Relaxed structures: P-3m1 Ge2As2Te5(0001) on Cmc21 K2S3(110)

6 cells of Ge2As2Te5(0001) on 2 of K2S3(110), with [1-100] along [001]; the film is strained by +3.2% and −0.6% in the plane and −0.8% along its normal. The learned potential PET-MAD placed the film on the substrate, for up to three pairs of terminations. DFT then relaxed up to 6 Å on each side of the interface, with the rest of the substrate held and the rest of the film rigid, and the same atoms of each slab alone.

The interface (24 As, 24 Ge, 32 K, 48 S and 60 Te atoms), relaxed in r2SCAN+rVV10:
188
Lattice="0 7.3464 0 -12.2609 0 0 0 0 69.12" pbc="T T F"
S -9.941 0.836 6.731
S -3.811 0.836 6.731
K -6.895 0.17 6.83
K -0.764 0.17 6.83
S -10.984 2.196 7.897
S -4.854 2.196 7.897
K -10.265 5.571 8.58
K -4.135 5.571 8.58
S -7.181 4.868 8.71
S -1.051 4.868 8.71
S -11.631 1.19 9.614
S -5.5 1.19 9.614
K -8.547 2.012 9.733
K -2.416 2.012 9.733
S -7.74 6.028 10.358
S -1.61 6.028 10.358
S -9.099 4.857 11.441
S -2.969 4.857 11.441
K -12.166 3.683 11.668
K -6.035 3.683 11.668
K -10.991 0.01 12.527
K -4.861 0.01 12.527
S -7.895 1.186 12.742
S -1.765 1.186 12.742
S -9.245 2.363 13.814
S -3.114 2.363 13.814
K -8.44 5.715 14.407
K -2.31 5.715 14.407
S -11.478 4.859 14.619
S -5.348 4.859 14.619
S -9.868 1.186 15.421
S -3.738 1.186 15.421
K -6.776 2.042 15.633
K -0.646 2.042 15.633
S -12.102 6.037 16.225
S -5.972 6.037 16.225
S -7.321 4.859 17.297
S -1.191 4.859 17.297
K -10.355 3.683 17.512
K -4.225 3.683 17.512
K -9.174 0.01 18.382
K -3.044 0.01 18.382
S -12.208 1.186 18.597
S -6.078 1.186 18.597
S -7.427 2.363 19.669
S -1.297 2.363 19.669
K -6.623 5.715 20.262
K -0.492 5.715 20.262
S -9.661 4.859 20.473
S -3.531 4.859 20.473
S -8.051 1.186 21.276
S -1.921 1.186 21.276
K -11.089 2.042 21.488
K -4.959 2.042 21.488
S -10.285 6.037 22.08
S -4.154 6.037 22.08
S -11.634 4.859 23.152
S -5.504 4.859 23.152
K -8.538 3.683 23.367
K -2.408 3.683 23.367
K -7.347 0.03 24.22
K -1.215 0.025 24.233
S -10.401 1.191 24.479
S -4.255 1.172 24.473
S -5.62 2.351 25.545
S -11.771 2.356 25.56
K -10.97 5.714 26.143
K -4.852 5.675 26.144
S -7.907 4.87 26.228
S -1.778 4.863 26.3
S -6.254 1.147 27.137
S -0.098 1.159 27.176
K -3.164 1.783 27.414
K -9.293 1.904 27.393
S -8.484 5.966 27.909
S -2.434 5.852 28.015
K -6.573 3.803 28.969
K -0.343 3.829 28.975
S -3.522 4.436 29.092
S -9.581 4.654 29.087
Te -9.532 2.411 31.919
Te -11.534 6.127 31.916
Te -7.479 6.102 31.909
Te -3.348 6.137 31.892
Te -5.397 2.387 31.97
Te -1.329 2.384 31.997
As -5.412 4.638 33.427
As -9.501 4.657 33.432
As -1.314 4.672 33.422
As -11.527 1.003 33.452
As -7.424 0.953 33.463
As -3.337 0.874 33.59
Te -11.544 3.624 35.305
Te -7.455 3.627 35.289
Te -3.375 3.64 35.32
Te -9.494 7.284 35.325
Te -5.421 7.284 35.314
Te -1.325 7.279 35.336
Ge -9.493 2.157 37.027
Ge -5.406 2.157 37.027
Ge -1.319 2.157 37.027
Ge -11.536 5.83 37.027
Ge -7.449 5.83 37.027
Ge -3.362 5.83 37.027
Te -11.547 1.146 38.781
Te -7.46 1.146 38.781
Te -3.373 1.146 38.781
Te -9.504 4.819 38.781
Te -5.417 4.819 38.781
Te -1.33 4.819 38.781
Ge -11.542 3.369 40.561
Ge -7.455 3.369 40.561
Ge -3.368 3.369 40.561
Ge -9.499 7.042 40.561
Ge -5.412 7.042 40.561
Ge -1.325 7.042 40.561
Te -9.503 2.305 42.228
Te -5.416 2.305 42.228
Te -1.329 2.305 42.228
Te -11.546 5.979 42.228
Te -7.459 5.979 42.228
Te -3.372 5.979 42.228
As -11.543 0.844 44.106
As -7.456 0.844 44.106
As -3.369 0.844 44.106
As -9.5 4.517 44.106
As -5.413 4.517 44.106
As -1.326 4.517 44.106
Te -11.553 3.502 45.627
Te -7.465 3.502 45.627
Te -3.378 3.502 45.627
Te -9.509 7.175 45.627
Te -5.422 7.175 45.627
Te -1.335 7.175 45.627
Te -9.501 2.353 48.72
Te -5.414 2.353 48.72
Te -1.327 2.353 48.72
Te -11.545 6.026 48.72
Te -7.458 6.026 48.72
Te -3.371 6.026 48.72
As -11.54 0.947 50.224
As -7.453 0.947 50.224
As -3.366 0.947 50.224
As -9.496 4.621 50.224
As -5.41 4.621 50.224
As -1.323 4.621 50.224
Te -11.539 3.584 52.092
Te -7.452 3.584 52.092
Te -3.365 3.584 52.092
Te -9.496 7.257 52.092
Te -5.409 7.257 52.092
Te -1.322 7.257 52.092
Ge -9.493 2.157 53.784
Ge -5.406 2.157 53.784
Ge -1.319 2.157 53.784
Ge -11.536 5.83 53.784
Ge -7.449 5.83 53.784
Ge -3.362 5.83 53.784
Te -11.547 1.146 55.538
Te -7.46 1.146 55.538
Te -3.373 1.146 55.538
Te -9.504 4.819 55.538
Te -5.417 4.819 55.538
Te -1.33 4.819 55.538
Ge -11.542 3.369 57.317
Ge -7.455 3.369 57.317
Ge -3.368 3.369 57.317
Ge -9.499 7.042 57.317
Ge -5.412 7.042 57.317
Ge -1.325 7.042 57.317
Te -9.504 2.286 58.991
Te -5.417 2.286 58.991
Te -1.329 2.286 58.991
Te -11.547 5.959 58.991
Te -7.46 5.959 58.991
Te -3.373 5.959 58.991
As -11.534 0.759 60.849
As -7.447 0.759 60.849
As -3.36 0.759 60.849
As -9.49 4.432 60.849
As -5.403 4.432 60.849
As -1.316 4.432 60.849
Te -11.541 3.434 62.398
Te -7.454 3.434 62.398
Te -3.367 3.434 62.398
Te -9.498 7.107 62.398
Te -5.411 7.107 62.398
Te -1.324 7.107 62.398

The strained slab of P-3m1 Ge2As2Te5(0001) alone (24 As, 24 Ge and 60 Te atoms), relaxed in r2SCAN+rVV10:
108
Lattice="0 7.3464 0 -12.2609 0 0 0 0 44.8" pbc="T T F"
Te -9.496 2.4 7.167
Te -5.409 2.4 7.167
Te -1.322 2.4 7.167
Te -11.539 6.074 7.167
Te -7.452 6.074 7.167
Te -3.365 6.074 7.167
As -11.528 0.942 8.683
As -7.441 0.942 8.683
As -3.354 0.942 8.683
As -9.484 4.615 8.683
As -5.397 4.615 8.683
As -1.31 4.615 8.683
Te -11.54 3.586 10.535
Te -7.453 3.586 10.535
Te -3.366 3.586 10.535
Te -9.497 7.259 10.535
Te -5.41 7.259 10.535
Te -1.323 7.259 10.535
Ge -9.488 2.119 12.241
Ge -5.401 2.119 12.241
Ge -1.314 2.119 12.241
Ge -11.531 5.793 12.241
Ge -7.444 5.793 12.241
Ge -3.357 5.793 12.241
Te -11.543 1.108 13.995
Te -7.456 1.108 13.995
Te -3.369 1.108 13.995
Te -9.499 4.782 13.995
Te -5.412 4.782 13.995
Te -1.325 4.782 13.995
Ge -11.538 3.331 15.774
Ge -7.451 3.331 15.774
Ge -3.364 3.331 15.774
Ge -9.494 7.005 15.774
Ge -5.407 7.005 15.774
Ge -1.32 7.005 15.774
Te -9.498 2.268 17.442
Te -5.411 2.268 17.442
Te -1.324 2.268 17.442
Te -11.541 5.941 17.442
Te -7.454 5.941 17.442
Te -3.368 5.941 17.442
As -11.538 0.806 19.32
As -7.452 0.806 19.32
As -3.365 0.806 19.32
As -9.495 4.479 19.32
As -5.408 4.479 19.32
As -1.321 4.479 19.32
Te -11.548 3.465 20.841
Te -7.461 3.465 20.841
Te -3.374 3.465 20.841
Te -9.504 7.138 20.841
Te -5.417 7.138 20.841
Te -1.33 7.138 20.841
Te -9.497 2.315 23.934
Te -5.41 2.315 23.934
Te -1.323 2.315 23.934
Te -11.54 5.988 23.934
Te -7.453 5.988 23.934
Te -3.366 5.988 23.934
As -11.535 0.91 25.438
As -7.448 0.91 25.438
As -3.361 0.91 25.438
As -9.492 4.583 25.438
As -5.405 4.583 25.438
As -1.318 4.583 25.438
Te -11.534 3.546 27.306
Te -7.447 3.546 27.306
Te -3.36 3.546 27.306
Te -9.491 7.22 27.306
Te -5.404 7.22 27.306
Te -1.317 7.22 27.306
Ge -9.488 2.119 28.998
Ge -5.401 2.119 28.998
Ge -1.314 2.119 28.998
Ge -11.531 5.793 28.998
Ge -7.444 5.793 28.998
Ge -3.357 5.793 28.998
Te -11.543 1.108 30.752
Te -7.456 1.108 30.752
Te -3.369 1.108 30.752
Te -9.499 4.782 30.752
Te -5.412 4.782 30.752
Te -1.325 4.782 30.752
Ge -11.538 3.331 32.531
Ge -7.451 3.331 32.531
Ge -3.364 3.331 32.531
Ge -9.494 7.005 32.531
Ge -5.407 7.005 32.531
Ge -1.32 7.005 32.531
Te -9.499 2.248 34.205
Te -5.412 2.248 34.205
Te -1.325 2.248 34.205
Te -11.542 5.921 34.205
Te -7.455 5.921 34.205
Te -3.368 5.921 34.205
As -11.529 0.721 36.062
As -7.442 0.721 36.062
As -3.355 0.721 36.062
As -9.486 4.394 36.062
As -5.399 4.394 36.062
As -1.312 4.394 36.062
Te -11.537 3.396 37.612
Te -7.45 3.396 37.612
Te -3.363 3.396 37.612
Te -9.493 7.07 37.612
Te -5.406 7.07 37.612
Te -1.319 7.07 37.612
